Relaxed structures from a DFT study of O at the coincidence interface of Ir(111) with β-Si3N4(0001)

They can include metastable forms and reference structures, such as a clean host or a free molecule. Learned potentials proposed many of the starting structures, and made any amorphous part.

A periodic cell (Ir125N96OSi72), relaxed in r2SCAN with the first 67 atoms held:
294
Lattice="13.5935 0 0 -6.7967 11.7723 0 -0.6622 -0.2067 22.9038" pbc="T T T"
Ir -0.175 1.789 1.442
Ir 5.171 1.795 1.435
Ir 10.735 1.868 1.389
Ir 0.954 4.197 1.37
Ir -2.969 6.338 1.383
Ir -3.002 11.196 1.44
Ir -0.253 11.193 1.434
Ir 9.219 4.051 1.47
Ir 7.773 6.46 1.53
Ir -0.32 6.565 1.455
Ir 2.485 6.605 1.521
Ir 5.256 11.116 1.526
Ir -1.621 4.132 1.635
Ir 3.691 4.161 1.587
Ir 6.486 4.155 1.584
Ir -4.312 8.729 1.578
Ir 1.13 8.877 1.57
Ir 3.842 8.855 1.643
Ir -5.702 11.151 1.582
Ir 2.544 11.29 1.57
Ir 2.469 1.737 1.694
Ir 7.839 1.787 1.68
Ir 5.148 6.513 1.658
Ir 6.515 8.815 1.656
Ir -1.596 8.893 1.679
Si 2.797 -0.15 20.997
N 4.523 0.003 20.964
N 11.264 1.145 21
N 2.027 1.412 20.97
N 6.979 1.462 20.963
Si 5.244 1.575 20.997
N 0.154 5.288 21.009
N 8.917 5.367 21.014
N -2.249 8.92 20.965
N 1.953 9.21 21.017
N 6.962 9.413 21.047
Si -1.275 10.36 20.984
Si -1.239 2.528 21.108
Si 9.57 3.732 21.108
N 4.636 4.958 21.062
Si -1.589 5.54 21.111
Si 5.614 6.447 21.135
Si 2.742 7.613 21.112
Si 5.185 9.518 21.121
N -2.284 3.933 21.216
N 4.514 7.858 21.194
N 8.872 -0.081 22.366
Si 10.645 0.282 22.378
Si 7.887 1.444 22.43
Si 1.595 2.211 22.436
N 4.719 2.359 22.413
N 2.426 3.825 22.381
Si 4.23 4.003 22.446
Si 1.222 5.179 22.379
Si 8.481 6.345 22.387
N 6.786 6.453 22.375
N 2.162 6.594 22.355
N -4.546 8.063 22.375
Si -2.733 8.147 22.429
Si -5.604 9.538 22.435
Si 1.342 10.043 22.408
N -0.333 10.408 22.403
N 4.593 10.528 22.363
N -4.419 10.777 22.409
N -0.151 2.511 22.5
N 9.013 2.805 22.5
N -2.12 6.487 22.5
Ir 11.979 1.026 3.638
Ir 1.069 5.694 3.624
Ir 9.271 5.686 3.647
Ir 3.861 0.969 3.738
Ir 6.496 0.972 3.743
Ir 5.142 3.344 3.742
Ir -4.334 10.393 3.742
Ir 1.104 10.444 3.733
Ir -1.627 10.467 3.737
Ir 1.07 0.989 3.797
Ir 9.276 1.032 3.805
Ir -0.264 3.344 3.787
Ir 2.422 3.343 3.825
Ir 7.902 3.367 3.782
Ir 10.619 3.365 3.808
Ir -1.619 5.699 3.781
Ir 3.758 5.718 3.765
Ir 6.526 5.686 3.782
Ir -2.974 8.033 3.807
Ir -0.255 8.047 3.771
Ir 7.903 8.029 3.768
Ir 2.43 8.071 3.758
Ir 5.167 8.064 3.822
Ir 6.549 10.421 3.803
Ir 3.839 10.457 3.762
Ir 7.902 0.225 5.936
Ir 5.13 4.913 5.935
Ir -0.268 9.634 5.946
Ir 2.451 9.629 5.945
Ir -0.281 0.204 6.01
Ir 2.433 0.211 5.972
Ir 5.161 0.216 5.988
Ir 10.627 0.203 5.982
Ir -1.624 2.551 5.974
Ir 1.076 2.556 6.005
Ir 3.803 2.556 5.973
Ir 6.528 2.574 5.957
Ir 9.259 2.588 5.996
Ir -2.988 4.938 5.978
Ir -0.246 4.921 5.958
Ir 2.444 4.934 5.961
Ir 7.874 4.939 5.978
Ir -4.367 7.266 5.953
Ir -1.614 7.259 5.958
Ir 1.118 7.276 5.971
Ir 3.792 7.283 6.001
Ir 6.522 7.266 6.012
Ir -5.699 9.625 5.978
Ir -2.996 9.623 5.954
Ir 5.177 9.633 6.02
Ir 6.514 4.142 8.149
Ir -0.252 6.491 8.136
Ir -1.631 8.824 8.119
Ir 1.089 8.838 8.132
Ir -2.989 11.177 8.129
Ir -0.201 11.246 8.139
Ir 2.474 11.202 8.142
Ir -0.271 1.748 8.248
Ir 2.466 1.749 8.226
Ir 5.176 1.779 8.167
Ir 7.896 1.797 8.155
Ir 10.643 1.795 8.206
Ir -1.611 4.147 8.166
Ir 1.088 4.15 8.188
Ir 3.787 4.141 8.164
Ir 9.262 4.167 8.19
Ir -3.056 6.539 8.198
Ir 5.14 6.466 8.17
Ir -4.354 8.827 8.229
Ir 3.786 8.838 8.184
Ir 6.514 8.843 8.223
Ir -5.715 11.214 8.22
Ir 2.416 6.489 8.337
Ir 7.9 6.529 8.257
Ir 5.172 11.167 8.325
Ir -1.5 10.411 10.171
Ir 9.275 0.896 10.272
Ir 2.445 3.337 10.324
Ir 7.786 3.409 10.266
Ir -1.671 5.847 10.252
Ir -0.287 8.036 10.289
Ir 5.072 7.986 10.326
Ir -4.337 10.447 10.348
Ir 1.157 10.37 10.344
Ir 3.918 0.908 10.394
Ir 6.696 0.969 10.442
Ir -0.211 3.251 10.405
Ir 5.184 3.281 10.397
Ir 10.751 3.475 10.371
Ir 6.517 5.689 10.373
Ir 11.898 0.93 10.482
Ir 1.176 1.045 10.504
Ir 3.792 5.558 10.476
Ir 9.202 5.757 10.501
Ir 7.841 8.103 10.495
Ir 6.58 10.413 10.501
Ir 0.979 5.625 10.552
Ir -2.936 8.201 10.581
Ir 2.312 7.987 10.669
Ir 3.789 10.342 10.66
O 9.176 2.627 11.596
N 2.17 9.654 11.967
Si 5.2 1.822 12.421
N 7.031 9.286 12.357
Si 5.263 9.517 12.437
Si -1.422 10.378 12.439
N 4.339 0.194 12.494
N 11.604 1.102 12.514
N 1.707 1.225 12.51
N 6.842 1.365 12.524
Si -1.103 2.558 12.495
N -2.293 3.884 12.5
N 0.203 5.436 12.515
Si -1.508 5.55 12.498
Si 5.806 6.304 12.471
Si 3.248 6.897 12.512
N 4.799 7.816 12.467
N -2.324 8.891 12.49
Si -4.191 11.54 12.458
N 8.972 5.289 12.553
N 4.276 5.397 12.646
Si 9.575 3.731 12.758
Si 1.563 10.223 13.643
N 9.097 0.047 13.696
N -0.231 10.326 13.745
Si 10.884 0.215 13.783
Si 7.98 1.419 13.815
Si 1.494 2.292 13.831
N 2.229 3.906 13.773
N -4.554 7.824 13.821
Si -2.806 8.004 13.85
Si -5.565 9.259 13.812
N 4.729 2.63 13.884
Si 3.937 4.183 13.888
Si 1.188 5.335 13.877
Si 8.406 6.199 13.884
N -2.067 6.405 13.908
N 2.266 6.741 13.915
N 4.78 10.356 13.875
N -4.553 10.666 13.911
N -0.205 2.619 13.968
N 6.653 6.305 13.954
N 9.001 2.852 14.082
N 2.021 9.314 15.142
N 4.531 0.01 15.213
Si -1.217 10.327 15.235
N 11.348 1.045 15.28
N 2.024 1.439 15.284
N 7.001 1.438 15.291
Si 5.244 1.654 15.271
Si -1.24 2.505 15.34
N -2.293 3.931 15.334
N 4.506 4.999 15.338
N 0.204 5.391 15.325
Si -1.561 5.551 15.339
Si 5.576 6.407 15.335
Si 2.751 7.692 15.271
N 4.529 7.85 15.251
N -2.257 8.884 15.281
N 7.015 9.274 15.271
Si 5.261 9.471 15.296
Si -4.041 11.589 15.289
Si 9.539 3.746 15.444
N 8.851 5.364 15.371
Si 1.544 10.159 16.638
N 9.058 0.006 16.677
Si 10.825 0.189 16.704
Si 8.002 1.433 16.721
Si 1.532 2.317 16.718
N 4.757 2.508 16.722
N 2.252 3.945 16.729
Si 1.213 5.389 16.737
N 2.231 6.851 16.725
N -4.54 7.863 16.74
Si -2.774 8.045 16.721
Si -5.589 9.29 16.718
N -0.224 10.314 16.671
N 4.758 10.339 16.73
N -4.559 10.739 16.723
N -0.238 2.485 16.771
N 9.032 2.877 16.84
Si 4.018 4.124 16.755
Si 8.331 6.245 16.765
N -2.044 6.425 16.768
N 6.56 6.41 16.775
N 4.521 0.004 18.116
Si 5.238 1.627 18.148
N -2.258 8.895 18.149
N 2.02 9.295 18.11
Si -1.224 10.343 18.12
Si -4.044 11.594 18.15
N 11.332 1.042 18.152
N 2.016 1.446 18.153
N 7.009 1.446 18.154
Si -1.236 2.492 18.203
Si 9.548 3.753 18.245
N -2.279 3.933 18.237
N 4.535 4.979 18.193
N 0.213 5.397 18.172
N 8.81 5.366 18.198
Si -1.555 5.556 18.205
Si 5.562 6.431 18.211
Si 2.752 7.677 18.173
N 4.516 7.86 18.199
N 7.003 9.316 18.163
Si 5.233 9.48 18.184
N 9.055 0 19.616
Si 10.82 0.194 19.586
Si 8.013 1.441 19.58
Si 1.523 2.32 19.585
N -0.248 2.482 19.643
N 4.747 2.496 19.583
N 2.256 3.944 19.646
Si 4.038 4.119 19.626
Si 1.205 5.379 19.601
Si 8.32 6.239 19.616
N -2.044 6.419 19.643
N 6.562 6.435 19.639
N 2.252 6.809 19.608
N -4.557 7.864 19.642
Si -2.783 8.036 19.579
Si -5.604 9.315 19.608
Si 1.526 10.142 19.566
N -0.233 10.331 19.557
N 4.73 10.345 19.616
N -4.552 10.738 19.581
N 9.039 2.892 19.663

A periodic cell (Ir125N96OSi72), relaxed in r2SCAN with the first 67 atoms held:
294
Lattice="13.5935 0 0 -6.7967 11.7723 0 -0.6622 -0.2067 22.9038" pbc="T T T"
Ir -0.175 1.789 1.442
Ir 5.171 1.795 1.435
Ir 10.735 1.868 1.389
Ir 0.954 4.197 1.37
Ir -2.969 6.338 1.383
Ir -3.002 11.196 1.44
Ir -0.253 11.193 1.434
Ir 9.219 4.051 1.47
Ir 7.773 6.46 1.53
Ir -0.32 6.565 1.455
Ir 2.485 6.605 1.521
Ir 5.256 11.116 1.526
Ir -1.621 4.132 1.635
Ir 3.691 4.161 1.587
Ir 6.486 4.155 1.584
Ir -4.312 8.729 1.578
Ir 1.13 8.877 1.57
Ir 3.842 8.855 1.643
Ir -5.702 11.151 1.582
Ir 2.544 11.29 1.57
Ir 2.469 1.737 1.694
Ir 7.839 1.787 1.68
Ir 5.148 6.513 1.658
Ir 6.515 8.815 1.656
Ir -1.596 8.893 1.679
Si 2.797 -0.15 20.997
N 4.523 0.003 20.964
N 11.264 1.145 21
N 2.027 1.412 20.97
N 6.979 1.462 20.963
Si 5.244 1.575 20.997
N 0.154 5.288 21.009
N 8.917 5.367 21.014
N -2.249 8.92 20.965
N 1.953 9.21 21.017
N 6.962 9.413 21.047
Si -1.275 10.36 20.984
Si -1.239 2.528 21.108
Si 9.57 3.732 21.108
N 4.636 4.958 21.062
Si -1.589 5.54 21.111
Si 5.614 6.447 21.135
Si 2.742 7.613 21.112
Si 5.185 9.518 21.121
N -2.284 3.933 21.216
N 4.514 7.858 21.194
N 8.872 -0.081 22.366
Si 10.645 0.282 22.378
Si 7.887 1.444 22.43
Si 1.595 2.211 22.436
N 4.719 2.359 22.413
N 2.426 3.825 22.381
Si 4.23 4.003 22.446
Si 1.222 5.179 22.379
Si 8.481 6.345 22.387
N 6.786 6.453 22.375
N 2.162 6.594 22.355
N -4.546 8.063 22.375
Si -2.733 8.147 22.429
Si -5.604 9.538 22.435
Si 1.342 10.043 22.408
N -0.333 10.408 22.403
N 4.593 10.528 22.363
N -4.419 10.777 22.409
N -0.151 2.511 22.5
N 9.013 2.805 22.5
N -2.12 6.487 22.5
Ir 11.982 1.032 3.636
Ir 1.069 5.7 3.627
Ir 9.281 5.692 3.635
Ir 3.865 0.978 3.737
Ir 6.498 0.976 3.743
Ir 5.146 3.351 3.74
Ir -4.332 10.4 3.742
Ir 1.109 10.45 3.737
Ir -1.622 10.47 3.735
Ir 1.071 0.997 3.8
Ir 9.28 1.039 3.804
Ir -0.26 3.35 3.787
Ir 2.423 3.351 3.824
Ir 7.907 3.373 3.777
Ir 10.624 3.369 3.807
Ir -1.615 5.705 3.775
Ir 3.771 5.716 3.78
Ir 6.527 5.693 3.78
Ir -2.969 8.033 3.8
Ir 7.909 8.035 3.764
Ir -0.25 8.055 3.772
Ir 2.436 8.081 3.77
Ir 5.169 8.07 3.823
Ir 6.55 10.428 3.802
Ir 3.84 10.46 3.764
Ir 7.907 0.235 5.936
Ir 7.907 4.958 5.946
Ir -4.358 7.278 5.949
Ir -2.988 9.629 5.941
Ir -0.281 0.214 6.013
Ir 2.437 0.214 5.971
Ir 5.165 0.219 5.982
Ir 10.631 0.213 5.985
Ir -1.623 2.554 5.974
Ir 1.079 2.565 6.01
Ir 3.81 2.566 5.961
Ir 6.554 2.58 5.96
Ir 9.267 2.599 5.998
Ir -2.985 4.947 5.977
Ir -0.247 4.929 5.958
Ir 2.45 4.94 5.969
Ir 5.162 4.92 5.954
Ir -1.608 7.272 5.954
Ir 1.122 7.285 5.972
Ir 3.797 7.293 6.003
Ir 6.53 7.278 6.01
Ir -5.695 9.636 5.976
Ir -0.265 9.644 5.952
Ir 2.455 9.649 5.968
Ir 5.182 9.641 6.021
Ir 5.198 1.79 8.129
Ir 3.803 4.152 8.136
Ir 6.552 4.158 8.135
Ir -0.255 6.501 8.136
Ir -1.629 8.837 8.117
Ir 1.09 8.853 8.143
Ir -2.985 11.198 8.138
Ir -0.187 11.263 8.143
Ir 2.472 1.762 8.216
Ir 7.921 1.804 8.182
Ir 10.644 1.803 8.219
Ir -1.606 4.159 8.153
Ir 1.093 4.16 8.196
Ir 9.269 4.176 8.201
Ir -3.046 6.546 8.193
Ir 5.148 6.487 8.171
Ir 7.908 6.533 8.241
Ir -4.349 8.84 8.218
Ir 3.788 8.848 8.191
Ir 6.513 8.856 8.223
Ir -5.724 11.226 8.217
Ir 2.474 11.213 8.154
Ir -0.276 1.765 8.258
Ir 2.414 6.504 8.332
Ir 5.169 11.178 8.326
Ir 5.289 3.404 10.231
Ir -1.494 10.418 10.172
Ir 3.919 0.886 10.34
Ir 9.274 1.009 10.329
Ir 2.395 3.39 10.29
Ir -1.682 5.84 10.252
Ir -0.294 8.046 10.292
Ir 5.073 8.004 10.332
Ir -4.35 10.459 10.334
Ir 6.677 1.021 10.445
Ir -0.242 3.273 10.421
Ir 7.941 3.375 10.395
Ir 10.675 3.436 10.409
Ir 6.534 5.711 10.375
Ir 1.15 10.406 10.363
Ir 11.883 0.944 10.485
Ir 1.16 1.061 10.498
Ir 3.789 5.595 10.459
Ir 9.211 5.814 10.502
Ir 7.846 8.123 10.474
Ir 6.568 10.423 10.503
Ir 0.95 5.648 10.566
Ir -2.947 8.195 10.554
Ir 2.301 8.01 10.669
Ir 3.781 10.358 10.673
O 4.132 2.584 11.708
N 2.156 9.66 11.97
Si 9.358 3.743 12.45
N 6.995 9.304 12.376
Si 5.231 9.504 12.45
Si -1.44 10.303 12.438
N 4.296 0.067 12.52
N 11.548 1.082 12.509
N 1.679 1.184 12.51
N 6.711 1.384 12.534
Si -1.193 2.561 12.496
N -2.415 3.852 12.502
N 0.144 5.387 12.518
N 8.973 5.4 12.52
Si -1.582 5.5 12.498
Si 5.777 6.282 12.473
Si 3.225 6.86 12.503
N 4.771 7.797 12.469
N -2.347 8.835 12.477
Si -4.249 11.487 12.46
Si 5.052 1.638 12.722
N 4.265 5.353 12.658
Si 1.532 10.209 13.645
N 9.033 0.049 13.682
N -0.26 10.294 13.748
Si 10.83 0.203 13.782
Si 7.904 1.421 13.789
Si 1.451 2.26 13.822
N 2.195 3.874 13.779
N -4.586 7.838 13.838
Si -5.604 9.257 13.829
N -0.25 2.593 13.947
N 8.917 2.862 13.877
Si 3.907 4.143 13.922
Si 1.153 5.301 13.871
Si 8.373 6.224 13.878
N -2.106 6.381 13.909
N 2.234 6.714 13.905
Si -2.836 7.98 13.852
N 4.731 10.344 13.884
N -4.582 10.647 13.933
N 6.623 6.299 13.955
N 4.7 2.585 14.088
N 1.999 9.3 15.138
Si -1.237 10.302 15.245
N 4.517 -0.007 15.257
N 11.305 1.034 15.274
N 1.987 1.416 15.284
N 6.99 1.419 15.31
Si -1.272 2.488 15.33
Si 9.507 3.721 15.306
N -2.324 3.906 15.297
N 8.823 5.345 15.33
N 0.176 5.367 15.326
Si -1.592 5.525 15.333
Si 5.548 6.394 15.338
Si 2.724 7.671 15.261
N 4.5 7.836 15.251
N -2.275 8.863 15.279
N 6.982 9.264 15.284
Si 5.227 9.458 15.303
Si -4.065 11.575 15.301
Si 5.239 1.63 15.407
N 4.478 4.989 15.356
Si 1.531 10.142 16.639
N 9.047 -0.014 16.681
Si 10.808 0.176 16.706
Si 8.005 1.419 16.718
Si 1.511 2.302 16.715
N 2.234 3.93 16.734
Si 1.192 5.375 16.734
Si 8.316 6.219 16.744
N 2.209 6.838 16.723
N -4.558 7.842 16.734
Si -2.792 8.026 16.721
Si -5.607 9.272 16.724
N -0.237 10.296 16.674
N 4.741 10.329 16.737
N -4.573 10.721 16.735
N -0.26 2.471 16.758
N 4.745 2.505 16.81
N 9.024 2.87 16.755
Si 3.998 4.118 16.78
N -2.065 6.406 16.764
N 6.545 6.395 16.77
N 4.517 -0.005 18.135
N 11.319 1.035 18.15
N -2.268 8.882 18.145
N 2.012 9.284 18.11
Si -1.232 10.329 18.124
N 2.001 1.435 18.152
N 7.014 1.44 18.16
Si 5.24 1.616 18.2
Si -1.248 2.484 18.197
Si 9.541 3.738 18.193
N -2.288 3.922 18.219
N 4.519 4.982 18.206
N 8.797 5.349 18.179
N 0.202 5.388 18.174
Si -1.567 5.544 18.202
Si 5.555 6.425 18.212
Si 2.742 7.666 18.169
N 4.507 7.852 18.198
N 6.992 9.304 18.171
Si 5.223 9.472 18.189
Si -4.053 11.585 18.155
N 9.054 -0.006 19.619
Si 10.817 0.19 19.588
Si 8.02 1.44 19.582
Si 1.517 2.315 19.583
N -0.255 2.478 19.638
N 4.742 2.499 19.608
N 9.043 2.891 19.64
N 2.25 3.94 19.647
Si 4.029 4.12 19.636
Si 1.199 5.376 19.599
Si 8.319 6.227 19.605
N -2.05 6.411 19.641
N 6.56 6.429 19.637
N 2.246 6.804 19.609
N -4.56 7.855 19.639
Si -2.787 8.029 19.581
Si -5.607 9.307 19.61
Si 1.523 10.137 19.566
N -0.236 10.324 19.556
N 4.727 10.341 19.618
N -4.556 10.731 19.587

A periodic cell (Ir125N96OSi72), relaxed in r2SCAN with the first 67 atoms held:
294
Lattice="13.5935 0 0 -6.7967 11.7723 0 -0.6622 -0.2067 22.9038" pbc="T T T"
Ir -0.175 1.789 1.442
Ir 5.171 1.795 1.435
Ir 10.735 1.868 1.389
Ir 0.954 4.197 1.37
Ir -2.969 6.338 1.383
Ir -3.002 11.196 1.44
Ir -0.253 11.193 1.434
Ir 9.219 4.051 1.47
Ir 7.773 6.46 1.53
Ir -0.32 6.565 1.455
Ir 2.485 6.605 1.521
Ir 5.256 11.116 1.526
Ir -1.621 4.132 1.635
Ir 3.691 4.161 1.587
Ir 6.486 4.155 1.584
Ir -4.312 8.729 1.578
Ir 1.13 8.877 1.57
Ir 3.842 8.855 1.643
Ir -5.702 11.151 1.582
Ir 2.544 11.29 1.57
Ir 2.469 1.737 1.694
Ir 7.839 1.787 1.68
Ir 5.148 6.513 1.658
Ir 6.515 8.815 1.656
Ir -1.596 8.893 1.679
Si 2.797 -0.15 20.997
N 4.523 0.003 20.964
N 11.264 1.145 21
N 2.027 1.412 20.97
N 6.979 1.462 20.963
Si 5.244 1.575 20.997
N 0.154 5.288 21.009
N 8.917 5.367 21.014
N -2.249 8.92 20.965
N 1.953 9.21 21.017
N 6.962 9.413 21.047
Si -1.275 10.36 20.984
Si -1.239 2.528 21.108
Si 9.57 3.732 21.108
N 4.636 4.958 21.062
Si -1.589 5.54 21.111
Si 5.614 6.447 21.135
Si 2.742 7.613 21.112
Si 5.185 9.518 21.121
N -2.284 3.933 21.216
N 4.514 7.858 21.194
N 8.872 -0.081 22.366
Si 10.645 0.282 22.378
Si 7.887 1.444 22.43
Si 1.595 2.211 22.436
N 4.719 2.359 22.413
N 2.426 3.825 22.381
Si 4.23 4.003 22.446
Si 1.222 5.179 22.379
Si 8.481 6.345 22.387
N 6.786 6.453 22.375
N 2.162 6.594 22.355
N -4.546 8.063 22.375
Si -2.733 8.147 22.429
Si -5.604 9.538 22.435
Si 1.342 10.043 22.408
N -0.333 10.408 22.403
N 4.593 10.528 22.363
N -4.419 10.777 22.409
N -0.151 2.511 22.5
N 9.013 2.805 22.5
N -2.12 6.487 22.5
Ir 11.978 1.034 3.636
Ir 1.064 5.703 3.626
Ir 9.277 5.694 3.638
Ir 3.862 0.978 3.737
Ir 6.494 0.977 3.74
Ir 5.143 3.353 3.744
Ir -4.334 10.4 3.739
Ir -1.626 10.469 3.732
Ir 1.105 10.452 3.737
Ir 1.065 1 3.797
Ir 9.276 1.042 3.806
Ir -0.267 3.353 3.787
Ir 2.42 3.353 3.825
Ir 7.902 3.375 3.781
Ir 10.618 3.371 3.81
Ir -1.619 5.707 3.781
Ir 3.767 5.719 3.778
Ir 6.525 5.694 3.782
Ir -2.971 8.039 3.804
Ir 7.906 8.036 3.766
Ir -0.255 8.056 3.773
Ir 2.432 8.084 3.769
Ir 5.166 8.072 3.824
Ir 6.547 10.429 3.801
Ir 3.836 10.463 3.763
Ir 7.899 0.239 5.937
Ir -2.996 9.636 5.95
Ir -0.287 0.219 6.011
Ir 2.43 0.223 5.964
Ir 5.161 0.227 5.974
Ir 10.624 0.216 5.986
Ir -1.631 2.556 5.977
Ir 1.074 2.567 6.005
Ir 3.804 2.572 5.965
Ir 6.544 2.581 5.962
Ir 9.256 2.601 6.004
Ir -2.995 4.949 5.981
Ir -0.251 4.929 5.968
Ir 2.443 4.946 5.963
Ir 5.152 4.924 5.957
Ir 7.893 4.957 5.96
Ir -4.366 7.279 5.95
Ir -1.615 7.273 5.955
Ir 1.115 7.29 5.972
Ir 3.792 7.297 6.001
Ir 6.523 7.282 6.008
Ir -5.701 9.64 5.975
Ir -0.27 9.648 5.952
Ir 5.176 9.646 6.019
Ir 2.448 9.654 5.967
Ir 5.187 1.793 8.144
Ir 3.788 4.165 8.148
Ir -0.263 6.507 8.138
Ir -1.637 8.837 8.122
Ir 1.081 8.86 8.145
Ir -2.989 11.182 8.111
Ir -0.201 11.27 8.143
Ir 2.462 1.764 8.221
Ir 7.904 1.81 8.192
Ir 10.634 1.808 8.223
Ir -1.618 4.163 8.157
Ir 1.081 4.163 8.183
Ir 6.535 4.156 8.162
Ir 9.254 4.179 8.209
Ir -3.055 6.547 8.195
Ir 5.141 6.496 8.177
Ir 7.897 6.537 8.247
Ir -4.356 8.84 8.222
Ir 3.78 8.859 8.185
Ir 6.51 8.864 8.22
Ir -5.723 11.232 8.213
Ir 2.464 11.22 8.155
Ir -0.282 1.773 8.259
Ir 2.401 6.514 8.319
Ir 5.163 11.188 8.323
Ir 5.171 3.383 10.226
Ir -1.51 10.435 10.17
Ir 3.914 0.919 10.326
Ir 9.261 1.019 10.334
Ir 2.425 3.378 10.294
Ir -1.685 5.843 10.251
Ir 5.065 8.029 10.324
Ir -0.302 8.05 10.293
Ir -4.347 10.467 10.335
Ir -0.249 3.282 10.422
Ir 7.927 3.385 10.395
Ir 10.661 3.438 10.416
Ir 3.777 5.627 10.445
Ir 6.523 5.727 10.371
Ir 1.137 10.421 10.365
Ir 6.658 1.031 10.469
Ir 11.877 0.954 10.486
Ir 1.171 1.075 10.493
Ir 9.199 5.816 10.506
Ir 7.834 8.13 10.489
Ir 6.567 10.442 10.501
Ir 0.954 5.649 10.56
Ir -2.948 8.215 10.573
Ir 2.291 8.022 10.667
Ir 3.769 10.379 10.659
N 2.154 9.676 11.964
O 4.572 3.129 12.103
N 7.02 9.313 12.359
Si 5.255 9.563 12.44
Si -1.439 10.356 12.437
N 4.294 0.166 12.484
N 11.555 1.09 12.511
N 1.692 1.212 12.493
Si -1.182 2.567 12.502
Si 9.365 3.74 12.46
N -2.408 3.856 12.504
N 0.159 5.384 12.509
N 8.973 5.397 12.516
Si -1.566 5.501 12.494
Si 5.767 6.361 12.457
Si 3.217 6.945 12.529
N 4.772 7.878 12.456
N -2.34 8.874 12.485
Si -4.229 11.518 12.451
N 6.745 1.381 12.552
N 4.229 5.492 12.637
Si 5.096 1.704 12.768
N 9.05 0.048 13.692
N 2.231 3.872 13.716
Si 3.989 4.049 13.738
Si 1.536 10.215 13.651
Si 10.841 0.214 13.792
Si 7.919 1.413 13.812
Si 1.472 2.276 13.819
N -4.571 7.841 13.828
Si -2.821 7.984 13.846
Si -5.584 9.265 13.819
N -0.257 10.304 13.75
N -0.235 2.599 13.949
N 8.929 2.86 13.888
Si 1.187 5.296 13.857
Si 8.374 6.232 13.871
N 6.628 6.329 13.93
N -2.089 6.384 13.9
N 2.208 6.751 13.907
N 4.756 10.366 13.887
N -4.565 10.66 13.915
N 4.621 2.454 14.214
N 2.008 9.308 15.143
N 4.503 7.83 15.239
N 4.521 -0.066 15.29
N 11.315 1.042 15.281
N 1.979 1.403 15.28
N 7.002 1.394 15.331
Si -1.259 2.493 15.333
Si 9.516 3.724 15.311
N -2.313 3.911 15.296
N 4.52 4.936 15.267
N 8.822 5.346 15.322
N 0.196 5.355 15.312
Si -1.571 5.526 15.325
Si 5.542 6.365 15.311
Si 2.725 7.676 15.268
N -2.262 8.84 15.281
N 6.996 9.267 15.273
Si 5.239 9.452 15.297
Si -1.229 10.274 15.254
Si -4.059 11.568 15.302
Si 5.24 1.556 15.469
Si 1.541 10.143 16.646
N 9.062 -0.016 16.694
Si 10.822 0.173 16.709
Si 8.017 1.415 16.731
Si 1.521 2.298 16.709
N 2.251 3.921 16.709
Si 4.025 4.097 16.716
Si 1.208 5.362 16.725
Si 8.311 6.215 16.738
N 2.218 6.834 16.724
N -4.555 7.835 16.732
Si -2.788 8.013 16.721
Si -5.602 9.268 16.721
N -0.225 10.28 16.681
N 4.752 10.324 16.733
N -4.572 10.716 16.736
N -0.251 2.474 16.762
N 4.758 2.481 16.843
N 9.032 2.871 16.759
N -2.052 6.399 16.76
N 6.542 6.388 16.752
N 4.525 -0.012 18.15
N -2.266 8.875 18.144
N 2.021 9.281 18.115
Si -1.228 10.322 18.127
N 11.33 1.032 18.152
N 2.005 1.431 18.151
N 7.024 1.432 18.172
Si 5.25 1.611 18.223
Si -1.241 2.484 18.198
Si 9.545 3.738 18.195
N -2.283 3.92 18.221
N 4.523 4.972 18.172
N 8.798 5.347 18.176
N 0.211 5.38 18.166
Si -1.557 5.54 18.199
Si 5.556 6.415 18.197
Si 2.749 7.661 18.171
N 4.511 7.848 18.195
N 6.996 9.297 18.168
Si 5.228 9.466 18.186
Si -4.048 11.581 18.155
N 9.06 -0.009 19.626
Si 10.822 0.187 19.588
Si 8.027 1.437 19.588
Si 1.521 2.314 19.579
N -0.251 2.478 19.641
N 4.745 2.501 19.62
N 9.047 2.891 19.642
N 2.254 3.939 19.641
Si 4.034 4.124 19.617
Si 1.202 5.373 19.596
Si 8.316 6.225 19.602
N -2.045 6.409 19.639
N 6.557 6.424 19.631
N 2.25 6.802 19.61
N -4.559 7.852 19.64
Si -2.785 8.026 19.58
Si -5.606 9.304 19.608
Si 1.527 10.135 19.566
N -0.232 10.319 19.56
N 4.731 10.338 19.616
N -4.555 10.729 19.588
